Relaxed structures from a DFT study of these cases:
- a 2-atom Sb cluster on monolayer h-BN
- a single Sb adatom on monolayer h-BN
- a 3-atom Sb cluster on monolayer h-BN
- a 4-atom Sb cluster on monolayer h-BN
- a 5-atom Sb cluster on monolayer h-BN
- a 6-atom Sb cluster on monolayer h-BN

They can include metastable forms and reference structures, such as a clean host or a free molecule. Learned potentials proposed many of the starting structures, and made any amorphous part.

A slab (B25N25Sb4), relaxed in r2SCAN+rVV10:
54
Lattice="12.4975 0 0 6.2488 10.8232 0 0 0 18.5" pbc="T T F"
B 0.001 0.001 1.945
N 1.25 0.721 1.929
B 1.249 2.164 1.946
B 2.5 0 1.967
B 4.999 0 2.014
B 7.498 0 2.023
B 9.998 0 1.991
N 3.749 0.722 1.989
N 6.249 0.722 2.022
N 8.748 0.722 2.014
N 11.248 0.721 1.96
B 3.75 2.164 1.985
B 6.249 2.165 2.018
B 8.749 2.165 2.016
B 11.248 2.164 1.975
N 2.499 2.886 1.96
N 4.999 2.886 2.006
N 7.499 2.886 2.023
N 9.999 2.886 2.006
N 12.497 2.886 1.96
B 2.5 4.329 1.989
B 4.999 4.329 2.008
B 7.499 4.329 2.021
B 9.998 4.329 2.016
B 12.497 4.329 1.991
N 3.749 5.051 2.004
N 6.249 5.051 2.015
N 8.749 5.051 2.023
N 11.248 5.051 2.014
N 13.748 5.051 2.001
B 3.749 6.494 2.01
B 6.249 6.494 2.007
B 8.749 6.494 2.018
B 11.248 6.494 2.023
B 13.747 6.494 2.018
N 4.999 7.215 2.003
N 7.499 7.216 2.004
N 9.998 7.216 2.022
N 12.497 7.216 2.027
N 14.997 7.215 2.017
B 4.999 8.658 1.987
B 7.498 8.658 1.982
B 9.998 8.659 2.013
B 12.497 8.659 2.028
B 14.997 8.658 2.017
N 6.248 9.38 1.957
N 8.748 9.38 1.988
N 11.247 9.38 2.023
N 13.748 9.38 2.027
N 16.247 9.38 2
Sb 13.619 2.448 5.553
Sb 18.574 10.761 5.552
Sb 2.131 0.339 7.136
Sb 12.205 1.587 7.84

A slab (B25N25Sb4), relaxed in r2SCAN+rVV10:
54
Lattice="12.4975 0 0 6.2488 10.8232 0 0 0 18.5" pbc="T T F"
B 7.498 0 1.943
B 9.998 0.001 1.942
N 8.748 0.722 1.922
B 8.748 2.164 1.947
B 0 0 1.988
B 2.5 0 2.016
B 4.999 0 1.99
N 1.25 0.721 2.008
N 3.75 0.722 2.01
N 6.249 0.722 1.955
N 11.248 0.722 1.953
B 1.25 2.165 2.012
B 3.749 2.165 2.013
B 6.248 2.165 1.974
B 11.249 2.165 1.972
N 2.499 2.886 2.022
N 4.999 2.886 2.004
N 7.498 2.886 1.965
N 9.998 2.886 1.964
N 12.498 2.886 2.002
B 2.5 4.329 2.029
B 4.999 4.329 2.021
B 7.499 4.33 2.003
B 9.998 4.329 2.002
B 12.497 4.329 2.02
N 3.75 5.051 2.031
N 6.249 5.051 2.022
N 8.748 5.051 2.018
N 11.247 5.051 2.022
N 13.747 5.051 2.031
B 3.75 6.494 2.023
B 6.249 6.494 2.027
B 8.748 6.494 2.031
B 11.248 6.494 2.028
B 13.747 6.494 2.023
N 4.999 7.216 2.018
N 7.499 7.215 2.031
N 9.998 7.215 2.032
N 12.498 7.216 2.019
N 14.997 7.216 2.013
B 5 8.658 1.994
B 7.499 8.659 2.022
B 9.998 8.658 2.023
B 12.497 8.658 1.996
B 14.997 8.658 1.975
N 6.249 9.38 2.001
N 8.748 9.38 2.023
N 11.248 9.38 2.003
N 13.747 9.38 1.959
N 16.247 9.38 1.958
Sb 7.369 1.935 5.637
Sb 10.152 1.93 5.617
Sb 13.612 9.979 5.607
Sb 16.395 9.973 5.621

A slab (B25N25Sb4), relaxed in r2SCAN+rVV10:
54
Lattice="12.4975 0 0 6.2488 10.8232 0 0 0 18.5" pbc="T T F"
N 7.499 2.886 1.927
B 7.498 4.33 1.939
B 9.998 4.329 1.946
N 8.748 5.051 1.93
B 0 0 2.033
B 2.5 0 2.026
B 4.999 0 2.007
B 7.499 0 2.001
B 9.998 0 2.019
N 1.25 0.721 2.034
N 3.749 0.722 2.016
N 6.249 0.722 1.987
N 8.748 0.722 1.995
N 11.248 0.722 2.021
B 1.25 2.164 2.027
B 3.749 2.164 2.011
B 6.248 2.164 1.964
B 8.749 2.164 1.956
B 11.248 2.164 1.998
N 2.5 2.886 2.024
N 4.999 2.886 1.984
N 9.998 2.886 1.954
N 12.498 2.886 2.013
B 2.5 4.329 2.022
B 4.999 4.329 1.989
B 12.498 4.329 1.999
N 3.749 5.051 2.018
N 6.249 5.051 1.966
N 11.248 5.051 1.964
N 13.747 5.051 2.018
B 3.749 6.494 2.027
B 6.249 6.494 1.996
B 8.748 6.494 1.961
B 11.248 6.494 1.978
B 13.747 6.494 2.019
N 4.999 7.215 2.025
N 7.499 7.215 1.99
N 9.998 7.216 1.968
N 12.497 7.215 2.005
N 14.997 7.215 2.032
B 4.999 8.659 2.034
B 7.498 8.659 2.017
B 9.998 8.659 1.999
B 12.498 8.658 2.012
B 14.997 8.659 2.03
N 6.249 9.38 2.034
N 8.748 9.38 2.018
N 11.248 9.38 2.009
N 13.747 9.38 2.02
N 16.247 9.38 2.035
Sb 7.097 2.979 5.44
Sb 9.828 5.668 5.441
Sb 9.815 2.947 5.977
Sb 7.134 5.671 6.098

A slab (B25N25Sb4), relaxed in r2SCAN+rVV10:
54
Lattice="12.4975 0 0 6.2488 10.8232 0 0 0 18.5" pbc="T T F"
B 8.747 2.164 1.94
N 7.498 2.886 1.935
N 9.998 2.886 1.929
B 9.999 4.33 1.948
N 8.749 5.051 1.946
B 0.001 -0.001 2.016
B 2.5 0 2.023
B 5 0 2.01
B 7.499 0 1.991
B 9.998 0 1.995
N 1.25 0.722 2.021
N 3.75 0.722 2.017
N 6.249 0.722 1.987
N 8.749 0.722 1.968
N 11.248 0.721 1.995
B 1.25 2.165 2.014
B 3.749 2.165 2.013
B 6.248 2.165 1.971
B 11.248 2.164 1.968
N 2.499 2.886 2.02
N 4.999 2.886 1.995
N 12.497 2.886 1.992
B 2.499 4.329 2.021
B 4.999 4.33 2.002
B 7.498 4.33 1.953
B 12.497 4.329 1.998
N 3.749 5.051 2.022
N 6.249 5.051 1.984
N 11.247 5.051 1.98
N 13.747 5.051 2.019
B 3.749 6.494 2.027
B 6.249 6.494 2.008
B 8.749 6.494 1.984
B 11.248 6.494 2.001
B 13.747 6.494 2.024
N 4.999 7.215 2.026
N 7.499 7.215 2.006
N 9.998 7.215 2.001
N 12.498 7.215 2.019
N 14.997 7.215 2.03
B 4.999 8.658 2.026
B 7.499 8.658 2.021
B 9.998 8.659 2.017
B 12.498 8.659 2.018
B 14.997 8.659 2.022
N 6.249 9.38 2.026
N 8.749 9.38 2.023
N 11.248 9.38 2.018
N 13.748 9.381 2.014
N 16.247 9.381 2.019
Sb 10.084 2.581 5.548
Sb 7.28 2.877 5.643
Sb 8.941 5.157 5.673
Sb 8.839 3.455 7.929

A slab (B25N25Sb4), relaxed in r2SCAN+rVV10:
54
Lattice="12.4975 0 0 6.2488 10.8232 0 0 0 18.5" pbc="T T F"
B 2.5 0 1.944
B 4.999 0 1.942
N 3.749 0.721 1.924
B 0 0 1.994
B 7.499 0 1.994
B 9.998 0 2.021
N 1.25 0.721 1.962
N 6.249 0.722 1.961
N 8.748 0.722 2.016
N 11.248 0.721 2.014
B 1.251 2.164 1.982
B 3.749 2.164 1.95
B 6.249 2.165 1.978
B 8.748 2.165 2.018
B 11.248 2.165 2.018
N 2.5 2.887 1.97
N 4.999 2.886 1.965
N 7.498 2.886 2.008
N 9.999 2.886 2.026
N 12.499 2.886 2.01
B 2.5 4.329 2.002
B 4.999 4.329 1.999
B 7.499 4.329 2.017
B 9.998 4.329 2.027
B 12.498 4.329 2.02
N 3.75 5.051 2.013
N 6.248 5.051 2.016
N 8.748 5.051 2.025
N 11.248 5.051 2.027
N 13.748 5.051 2.02
B 3.749 6.494 2.025
B 6.249 6.494 2.02
B 8.748 6.494 2.015
B 11.247 6.494 2.017
B 13.747 6.494 2.024
N 4.999 7.215 2.026
N 7.498 7.216 2.013
N 9.998 7.216 2.004
N 12.497 7.215 2.016
N 14.997 7.216 2.028
B 4.998 8.658 2.022
B 7.498 8.659 1.991
B 9.998 8.658 1.972
B 12.498 8.658 1.993
B 14.997 8.659 2.023
N 6.248 9.38 2.005
N 8.748 9.379 1.955
N 11.248 9.38 1.955
N 13.747 9.38 2.007
N 16.246 9.38 2.025
Sb 11.504 10.661 5.523
Sb 3.832 2.273 5.587
Sb 8.684 10.645 5.601
Sb 3.906 0.62 7.878

A slab (B25N25Sb4), relaxed in PBEsol:
54
Lattice="12.5185 0 0 6.2592 10.8413 0 0 0 18.5311" pbc="T T F"
N 7.512 2.89 1.946
B 0 0 2.029
B 2.504 0 2.02
B 5.007 0 2.006
B 7.511 0 2.003
B 10.015 0 2.02
N 1.252 0.723 2.028
N 3.756 0.723 2.013
N 6.259 0.723 1.992
N 8.763 0.723 2
N 11.267 0.723 2.022
B 1.252 2.168 2.023
B 3.755 2.168 2.01
B 6.258 2.167 1.977
B 8.764 2.167 1.971
B 11.267 2.168 2.003
N 2.504 2.891 2.02
N 5.008 2.891 1.99
N 10.015 2.891 1.969
N 12.518 2.891 2.014
B 2.504 4.337 2.018
B 5.007 4.337 1.994
B 7.51 4.337 1.96
B 10.015 4.336 1.967
B 12.519 4.336 2.003
N 3.756 5.059 2.016
N 6.259 5.059 1.977
N 8.763 5.059 1.951
N 11.267 5.059 1.979
N 13.77 5.059 2.016
B 3.756 6.505 2.025
B 6.259 6.505 2.003
B 8.762 6.505 1.978
B 11.267 6.505 1.99
B 13.77 6.505 2.018
N 5.008 7.227 2.026
N 7.511 7.228 1.996
N 10.015 7.228 1.98
N 12.518 7.227 2.009
N 15.022 7.227 2.028
B 5.008 8.673 2.031
B 7.511 8.674 2.014
B 10.015 8.674 2
B 12.518 8.673 2.011
B 15.022 8.673 2.027
N 6.259 9.396 2.03
N 8.763 9.396 2.013
N 11.267 9.396 2.007
N 13.77 9.396 2.018
N 16.274 9.396 2.032
Sb 9.761 5.592 5.439
Sb 7.067 2.928 5.468
Sb 9.76 2.903 6.048
Sb 7.117 5.578 6.22

A slab (B25N25Sb4), relaxed in rev-vdW-DF2:
54
Lattice="12.5465 0 0 6.2732 10.8656 0 0 0 18.5725" pbc="T T F"
N 7.528 2.897 1.934
B 7.528 4.347 1.944
N 8.783 5.071 1.936
B 0 0 2.042
B 2.509 0 2.035
B 5.018 0 2.015
B 7.528 0 2.009
B 10.037 0 2.027
N 1.255 0.724 2.042
N 3.764 0.725 2.025
N 6.273 0.724 1.995
N 8.783 0.725 2.002
N 11.292 0.724 2.029
B 1.255 2.173 2.036
B 3.764 2.173 2.02
B 6.272 2.172 1.972
B 8.784 2.173 1.962
B 11.292 2.173 2.006
N 2.509 2.897 2.033
N 5.019 2.898 1.991
N 10.037 2.897 1.96
N 12.546 2.897 2.021
B 2.509 4.346 2.031
B 5.019 4.346 1.996
B 10.037 4.345 1.952
B 12.547 4.346 2.007
N 3.764 5.07 2.026
N 6.273 5.071 1.972
N 11.292 5.07 1.972
N 13.801 5.071 2.027
B 3.764 6.519 2.035
B 6.273 6.519 2.004
B 8.782 6.52 1.967
B 11.292 6.52 1.985
B 13.801 6.519 2.028
N 5.019 7.243 2.033
N 7.528 7.244 1.997
N 10.037 7.244 1.976
N 12.546 7.244 2.013
N 15.056 7.244 2.041
B 5.019 8.692 2.043
B 7.528 8.693 2.024
B 10.037 8.693 2.007
B 12.546 8.693 2.02
B 15.056 8.693 2.039
N 6.273 9.417 2.043
N 8.783 9.417 2.026
N 11.292 9.417 2.017
N 13.801 9.417 2.028
N 16.31 9.417 2.044
Sb 7.111 2.985 5.475
Sb 9.845 5.681 5.475
Sb 9.836 2.954 6.048
Sb 7.147 5.681 6.174

A slab (B25N25Sb4), relaxed in PBEsol:
54
Lattice="12.5185 0 0 6.2592 10.8413 0 0 0 18.5311" pbc="T T F"
B -0.001 0.001 2.013
B 2.503 0 2.019
B 5.006 -0.001 2.011
B 7.511 -0.001 1.995
B 10.014 -0.001 1.996
N 1.251 0.723 2.017
N 3.755 0.723 2.016
N 6.259 0.721 1.996
N 8.762 0.722 1.979
N 11.266 0.724 1.998
B 1.253 2.168 2.012
B 3.756 2.168 2.013
B 6.259 2.167 1.987
B 8.763 2.167 1.97
B 11.268 2.169 1.986
N 2.504 2.891 2.018
N 5.008 2.891 2.002
N 7.511 2.89 1.961
N 10.016 2.891 1.958
N 12.52 2.892 1.999
B 2.504 4.337 2.018
B 5.008 4.337 2.003
B 7.51 4.336 1.976
B 10.015 4.337 1.975
B 12.519 4.338 2.001
N 3.756 5.059 2.017
N 6.259 5.06 1.99
N 8.762 5.059 1.968
N 11.267 5.059 1.989
N 13.771 5.059 2.016
B 3.756 6.505 2.02
B 6.259 6.505 2.005
B 8.762 6.505 1.994
B 11.267 6.505 2.003
B 13.771 6.505 2.018
N 5.008 7.228 2.018
N 7.511 7.228 2.007
N 10.014 7.228 2.006
N 12.518 7.227 2.016
N 15.022 7.227 2.023
B 5.007 8.673 2.018
B 7.511 8.674 2.017
B 10.014 8.673 2.016
B 12.518 8.673 2.016
B 15.022 8.673 2.016
N 6.259 9.397 2.02
N 8.763 9.396 2.019
N 11.266 9.395 2.017
N 13.77 9.395 2.012
N 16.274 9.396 2.013
Sb 10.173 2.601 5.672
Sb 7.374 2.896 5.739
Sb 9.032 5.172 5.762
Sb 8.908 3.497 8.028

A slab (B25N25Sb4), relaxed in rev-vdW-DF2:
54
Lattice="12.5465 0 0 6.2732 10.8656 0 0 0 18.5725" pbc="T T F"
N 7.528 2.897 1.945
N 10.037 2.897 1.94
B 0 0 2.023
B 2.509 0 2.033
B 5.018 0 2.021
B 7.528 0 2
B 10.037 0 2
N 1.254 0.724 2.029
N 3.764 0.724 2.028
N 6.273 0.724 1.999
N 8.782 0.724 1.976
N 11.291 0.725 2
B 1.255 2.173 2.021
B 3.764 2.173 2.024
B 6.273 2.173 1.981
B 8.783 2.172 1.95
B 11.292 2.173 1.977
N 2.509 2.897 2.029
N 5.019 2.897 2.006
N 12.547 2.897 2
B 2.509 4.346 2.03
B 5.019 4.346 2.009
B 7.527 4.346 1.96
B 10.038 4.347 1.955
B 12.546 4.347 2.003
N 3.764 5.07 2.03
N 6.274 5.07 1.991
N 8.783 5.071 1.952
N 11.292 5.071 1.984
N 13.801 5.07 2.026
B 3.764 6.519 2.034
B 6.273 6.519 2.013
B 8.782 6.519 1.989
B 11.292 6.519 2.006
B 13.801 6.519 2.031
N 5.019 7.244 2.031
N 7.528 7.244 2.012
N 10.037 7.243 2.008
N 12.546 7.243 2.026
N 15.056 7.244 2.037
B 5.018 8.692 2.031
B 7.528 8.693 2.028
B 10.037 8.692 2.025
B 12.546 8.692 2.028
B 15.056 8.693 2.029
N 6.273 9.417 2.032
N 8.783 9.417 2.032
N 11.292 9.417 2.028
N 13.801 9.417 2.023
N 16.31 9.417 2.025
Sb 10.13 2.587 5.584
Sb 7.3 2.886 5.645
Sb 8.975 5.186 5.673
Sb 8.846 3.492 7.96

A slab (B25N25Sb5, net moment 1 μB), relaxed in r2SCAN+rVV10:
55
Lattice="12.4975 0 0 6.2488 10.8232 0 0 0 18.5" pbc="T T F"
B 4.999 4.33 1.946
N 3.75 5.051 1.936
N 6.249 5.051 1.946
B 3.752 6.493 1.935
N 4.999 7.216 1.921
B 0.001 -0.001 2.027
B 2.499 0 2.03
B 4.998 0 2.023
B 7.498 -0.001 2.019
B 9.999 -0.001 2.026
N 1.25 0.722 2.03
N 3.749 0.722 2.02
N 6.249 0.722 2.012
N 8.748 0.722 2.028
N 11.248 0.721 2.034
B 1.25 2.165 2.015
B 3.748 2.165 1.989
B 6.247 2.164 1.984
B 8.75 2.164 2.016
B 11.249 2.164 2.033
N 2.499 2.886 1.983
N 4.999 2.886 1.961
N 7.499 2.886 1.988
N 9.998 2.886 2.03
N 12.498 2.886 2.021
B 2.5 4.329 1.967
B 7.498 4.332 1.979
B 9.998 4.33 2.023
B 12.498 4.329 2.004
N 8.748 5.051 2.009
N 11.248 5.051 2.022
N 13.747 5.051 1.963
B 6.248 6.495 1.954
B 8.747 6.495 2.013
B 11.247 6.494 2.022
B 13.746 6.492 1.976
N 7.498 7.215 1.992
N 9.998 7.215 2.031
N 12.498 7.215 2.01
N 14.998 7.215 1.959
B 5 8.657 1.98
B 7.498 8.658 2.013
B 9.997 8.659 2.034
B 12.497 8.658 2.021
B 14.998 8.659 1.992
N 6.249 9.38 2.006
N 8.748 9.38 2.033
N 11.248 9.38 2.034
N 13.748 9.38 2.012
N 16.247 9.379 2.003
Sb 6.744 3.004 5.473
Sb 14.914 7.282 5.512
Sb 14.662 4.566 5.826
Sb 5.131 7.58 5.824
Sb 4.908 4.835 6.019

A slab (B25N25Sb5, net moment 1 μB), relaxed in r2SCAN+rVV10:
55
Lattice="12.4975 0 0 6.2488 10.8232 0 0 0 18.5" pbc="T T F"
B 12.496 4.329 1.942
N 11.248 5.05 1.912
N 13.747 5.05 1.932
B 11.25 6.492 1.927
B 13.747 6.494 1.939
N 12.498 7.215 1.923
B -0.001 0 2.036
B 2.499 0 2.027
B 5 -0.001 2.011
B 7.499 -0.001 2.015
B 9.998 0 2.03
N 1.25 0.722 2.031
N 3.749 0.722 2.027
N 6.249 0.721 2.025
N 8.748 0.722 2.028
N 11.248 0.722 2.032
B 3.749 2.164 2.025
B 6.25 2.164 2.035
B 8.749 2.164 2.023
B 11.247 2.165 2.007
B 13.746 2.165 2.008
N 2.499 2.887 2.005
N 4.999 2.886 2.033
N 7.498 2.886 2.032
N 9.998 2.886 1.998
N 12.497 2.886 1.984
B 5 4.329 2.018
B 7.5 4.329 2.023
B 10 4.329 1.972
B 14.994 4.329 1.973
N 3.749 5.051 1.989
N 6.249 5.051 2.03
N 8.749 5.051 1.996
B 6.249 6.494 2.026
B 8.748 6.493 1.992
B 16.246 6.497 1.992
N 4.999 7.216 2.02
N 7.499 7.215 2.02
N 9.999 7.215 1.959
N 14.997 7.216 1.969
B 4.999 8.66 2.029
B 7.499 8.659 2.028
B 9.999 8.66 1.982
B 12.498 8.658 1.966
B 14.996 8.66 1.993
N 6.249 9.38 2.04
N 8.749 9.38 2.017
N 11.248 9.38 1.973
N 13.747 9.38 1.981
N 16.247 9.38 2.023
Sb 3.222 5.078 5.514
Sb 9.984 7.195 5.51
Sb 10.889 4.615 5.793
Sb 12.338 8.582 5.783
Sb 13.276 5.989 5.968

A slab (B25N25Sb5, net moment 1 μB), relaxed in r2SCAN+rVV10:
55
Lattice="12.4975 0 0 6.2488 10.8232 0 0 0 18.5" pbc="T T F"
B 12.497 4.33 1.937
N 11.248 5.05 1.925
N 13.748 5.051 1.925
B 0 0 2.03
B 2.5 0.001 2.038
B 4.999 0 2.034
B 7.498 0 2.023
B 9.997 0 2.021
N 1.25 0.722 2.028
N 3.75 0.723 2.035
N 6.248 0.722 2.028
N 8.748 0.722 2.016
N 11.247 0.722 2.018
B 1.25 2.164 1.998
B 3.749 2.165 2.016
B 6.248 2.165 2.018
B 8.748 2.165 1.995
B 11.248 2.164 1.983
N 2.499 2.887 1.991
N 4.999 2.887 2.014
N 7.498 2.886 2.001
N 9.998 2.884 1.962
N 12.498 2.887 1.968
B 2.501 4.329 1.961
B 5 4.329 2.001
B 7.5 4.329 1.992
B 9.997 4.328 1.955
N 3.75 5.051 1.98
N 6.25 5.051 2.004
N 8.748 5.051 1.967
B 3.751 6.495 1.99
B 6.25 6.494 2.013
B 8.748 6.493 1.996
B 11.248 6.493 1.962
B 13.746 6.495 1.951
N 5 7.215 2.014
N 7.499 7.216 2.019
N 9.999 7.215 2.001
N 12.497 7.216 1.965
N 14.997 7.215 1.981
B 4.999 8.659 2.026
B 7.499 8.659 2.034
B 9.998 8.658 2.026
B 12.497 8.659 2.005
B 14.997 8.659 2.008
N 6.249 9.38 2.038
N 8.749 9.38 2.04
N 11.248 9.38 2.027
N 13.747 9.38 2.015
N 16.246 9.38 2.025
Sb 14.328 5.397 5.387
Sb 10.323 4.399 5.461
Sb 12.772 3.069 5.98
Sb 11.869 6.694 6.07
Sb 13.298 5.077 7.974

A slab (B25N25Sb5, net moment 1 μB), relaxed in r2SCAN+rVV10:
55
Lattice="12.4975 0 0 6.2488 10.8232 0 0 0 18.5" pbc="T T F"
B 8.747 2.165 1.947
N 7.498 2.887 1.936
N 9.998 2.886 1.926
B 9.998 4.329 1.932
N 8.749 5.051 1.938
N 11.248 5.051 1.945
B 0 0 2.016
B 2.5 0.001 2.022
B 4.998 0 2.014
B 7.497 0 2.006
B 9.998 0 2.006
N 1.249 0.722 2.017
N 3.749 0.722 2.022
N 6.248 0.721 1.995
N 8.748 0.722 1.991
N 11.248 0.722 1.995
B 1.25 2.165 2.007
B 3.749 2.165 2.022
B 6.249 2.163 1.985
B 11.249 2.165 1.964
N 2.499 2.887 2.021
N 5 2.885 2.012
N 12.498 2.886 1.975
B 2.5 4.33 2.022
B 5 4.328 2.018
B 7.499 4.329 1.958
B 12.498 4.329 1.976
N 6.25 5.05 2.002
N 3.75 5.051 2.032
N 13.747 5.051 2.008
B 3.749 6.494 2.036
B 6.249 6.493 2.016
B 8.748 6.495 1.971
B 11.248 6.495 1.974
B 13.748 6.494 2.017
N 5 7.215 2.036
N 7.498 7.215 2.004
N 9.998 7.216 1.976
N 12.498 7.215 2.004
N 14.997 7.216 2.035
B 4.999 8.658 2.033
B 7.498 8.659 2.018
B 9.998 8.66 2.005
B 12.497 8.659 2.017
B 14.996 8.659 2.033
N 6.248 9.38 2.028
N 8.748 9.38 2.017
N 11.248 9.38 2.014
N 13.747 9.381 2.026
N 16.247 9.38 2.031
Sb 9.827 5.463 5.532
Sb 7.628 2.005 5.552
Sb 10.392 2.657 5.571
Sb 7.413 4.551 6.786
Sb 9.978 4.138 8.003

A slab (B25N25Sb5, net moment 1 μB), relaxed in PBEsol:
55
Lattice="12.5185 0 0 6.2592 10.8413 0 0 0 18.5311" pbc="T T F"
B 0 -0.001 2.016
B 2.503 0 2.015
B 5.007 0 2.011
B 7.511 0 2.007
B 10.016 -0.001 2.011
N 1.252 0.723 2.017
N 3.755 0.723 2.011
N 6.259 0.723 2.013
N 8.763 0.723 2.013
N 11.267 0.723 2.018
B 1.252 2.168 2.015
B 3.753 2.167 2.005
B 6.259 2.167 2.006
B 8.765 2.167 2.017
B 11.268 2.168 2.019
N 2.504 2.891 2.007
N 5.007 2.891 1.994
N 7.511 2.891 2.015
N 10.015 2.891 2.017
N 12.519 2.891 2.015
B 2.503 4.337 2.001
B 5.005 4.339 1.987
B 7.513 4.339 1.999
B 10.015 4.337 2.013
B 12.519 4.336 2.009
N 3.755 5.059 1.982
N 6.26 5.06 1.98
N 8.764 5.06 2.002
N 11.267 5.059 2.013
N 13.77 5.059 1.991
B 3.757 6.505 1.978
B 6.259 6.507 1.984
B 8.763 6.506 2.004
B 11.266 6.505 2.008
B 13.77 6.503 1.99
N 5.008 7.227 1.971
N 7.511 7.228 1.998
N 10.015 7.228 2.01
N 12.518 7.227 2
N 15.023 7.227 1.975
B 5.008 8.672 1.998
B 7.511 8.673 2.008
B 10.014 8.673 2.011
B 12.518 8.673 2.002
B 15.022 8.674 1.99
N 6.259 9.396 2.007
N 8.763 9.396 2.014
N 11.267 9.396 2.009
N 13.77 9.396 1.993
N 16.274 9.396 1.999
Sb 6.296 3.602 5.279
Sb 14.688 7.559 5.525
Sb 4.826 7.948 5.984
Sb 14.43 4.904 6.084
Sb 4.644 5.218 6.506

A slab (B25N25Sb5, net moment 1 μB), relaxed in rev-vdW-DF2:
55
Lattice="12.5465 0 0 6.2732 10.8656 0 0 0 18.5725" pbc="T T F"
B 0.001 0 2.036
B 2.509 0 2.033
B 5.017 -0.001 2.02
B 7.528 -0.001 2.018
B 10.038 -0.001 2.032
N 1.255 0.725 2.036
N 3.764 0.724 2.018
N 6.273 0.724 2.006
N 8.783 0.725 2.033
N 11.292 0.724 2.043
B 1.255 2.174 2.023
B 3.762 2.173 1.99
B 6.27 2.171 1.988
B 8.785 2.172 2.03
B 11.293 2.173 2.042
N 2.509 2.897 1.992
N 5.018 2.897 1.961
N 7.527 2.898 2.011
N 10.037 2.897 2.039
N 12.547 2.898 2.031
B 2.51 4.346 1.978
B 5.018 4.347 1.955
B 10.037 4.347 2.031
B 12.547 4.346 2.014
B 7.528 4.351 1.993
N 3.764 5.071 1.95
N 6.273 5.071 1.96
N 8.782 5.071 2.014
N 11.292 5.071 2.03
N 13.801 5.071 1.978
B 3.766 6.519 1.951
B 6.273 6.521 1.973
B 8.782 6.521 2.021
B 11.292 6.519 2.028
B 13.8 6.518 1.983
N 5.019 7.244 1.951
N 7.528 7.244 2.007
N 10.037 7.244 2.036
N 12.547 7.243 2.015
N 15.057 7.243 1.964
B 5.02 8.692 1.994
B 7.528 8.692 2.023
B 10.037 8.693 2.038
B 12.547 8.692 2.021
B 15.056 8.693 1.994
N 6.273 9.417 2.017
N 8.782 9.417 2.038
N 11.292 9.417 2.033
N 13.802 9.417 2.011
N 16.311 9.417 2.007
Sb 6.689 2.995 5.347
Sb 15.018 7.307 5.531
Sb 14.746 4.584 5.849
Sb 5.194 7.529 5.9
Sb 4.981 4.746 6.311

A slab (B25N25Sb5, net moment 1 μB), relaxed in PBEsol:
55
Lattice="12.5185 0 0 6.2592 10.8413 0 0 0 18.5311" pbc="T T F"
N 11.268 5.061 1.941
N 13.77 5.059 1.943
B 0.001 0 2.028
B 2.503 -0.001 2.033
B 5.008 0 2.03
B 7.512 0.001 2.021
B 10.016 0.001 2.02
N 1.252 0.723 2.026
N 3.755 0.722 2.031
N 6.26 0.723 2.026
N 8.764 0.723 2.015
N 11.268 0.723 2.018
B 1.252 2.168 2.002
B 3.757 2.167 2.016
B 6.261 2.168 2.017
B 8.763 2.168 1.999
B 11.265 2.169 1.99
N 2.505 2.89 1.997
N 5.008 2.89 2.014
N 7.512 2.892 2.003
N 10.014 2.892 1.975
N 12.518 2.89 1.977
B 2.503 4.335 1.975
B 5.008 4.336 2.004
B 7.511 4.337 1.997
B 10.015 4.338 1.977
B 12.517 4.335 1.953
N 3.755 5.058 1.989
N 6.258 5.059 2.006
N 8.762 5.059 1.978
B 3.755 6.504 1.996
B 6.258 6.505 2.013
B 8.762 6.504 1.999
B 11.267 6.506 1.971
B 13.77 6.506 1.966
N 5.006 7.227 2.015
N 7.51 7.226 2.018
N 10.014 7.228 2.002
N 12.519 7.229 1.973
N 15.022 7.228 1.99
B 5.008 8.673 2.024
B 7.511 8.672 2.031
B 10.015 8.673 2.022
B 12.519 8.674 2.005
B 15.022 8.675 2.009
N 6.259 9.396 2.034
N 8.763 9.395 2.035
N 11.267 9.396 2.024
N 13.771 9.396 2.015
N 16.274 9.396 2.023
Sb 14.324 5.394 5.498
Sb 10.341 4.412 5.571
Sb 12.769 3.073 6.12
Sb 11.878 6.694 6.22
Sb 13.325 5.078 8.1

A slab (B25N25Sb5, net moment 1 μB), relaxed in rev-vdW-DF2:
55
Lattice="12.5465 0 0 6.2732 10.8656 0 0 0 18.5725" pbc="T T F"
B 12.546 4.345 1.941
N 11.294 5.072 1.931
N 13.801 5.071 1.931
B 0.001 0 2.039
B 2.509 -0.001 2.046
B 5.019 0 2.043
B 7.529 0.001 2.033
B 10.038 0.001 2.03
N 1.255 0.725 2.035
N 3.764 0.723 2.044
N 6.274 0.724 2.038
N 8.783 0.724 2.025
N 11.293 0.726 2.026
B 1.255 2.174 2.004
B 3.765 2.172 2.024
B 6.275 2.173 2.028
B 8.783 2.173 2.004
B 11.29 2.174 1.99
N 2.51 2.897 1.998
N 5.019 2.897 2.023
N 7.529 2.898 2.011
N 10.036 2.899 1.972
N 12.546 2.897 1.974
B 2.509 4.345 1.967
B 5.018 4.345 2.009
B 7.527 4.347 2.001
B 10.038 4.348 1.966
N 3.763 5.069 1.987
N 6.272 5.07 2.013
N 8.782 5.07 1.976
B 3.763 6.519 1.996
B 6.272 6.519 2.021
B 8.782 6.518 2.003
B 11.292 6.52 1.966
B 13.801 6.52 1.957
N 5.017 7.243 2.022
N 7.527 7.242 2.027
N 10.037 7.243 2.006
N 12.547 7.244 1.971
N 15.055 7.244 1.988
B 5.019 8.692 2.035
B 7.528 8.691 2.043
B 10.038 8.692 2.033
B 12.547 8.693 2.012
B 15.056 8.694 2.016
N 6.273 9.417 2.046
N 8.782 9.416 2.048
N 11.292 9.417 2.035
N 13.801 9.417 2.024
N 16.311 9.417 2.033
Sb 14.378 5.413 5.431
Sb 10.342 4.418 5.518
Sb 12.805 3.07 6.027
Sb 11.904 6.727 6.125
Sb 13.342 5.091 8.038
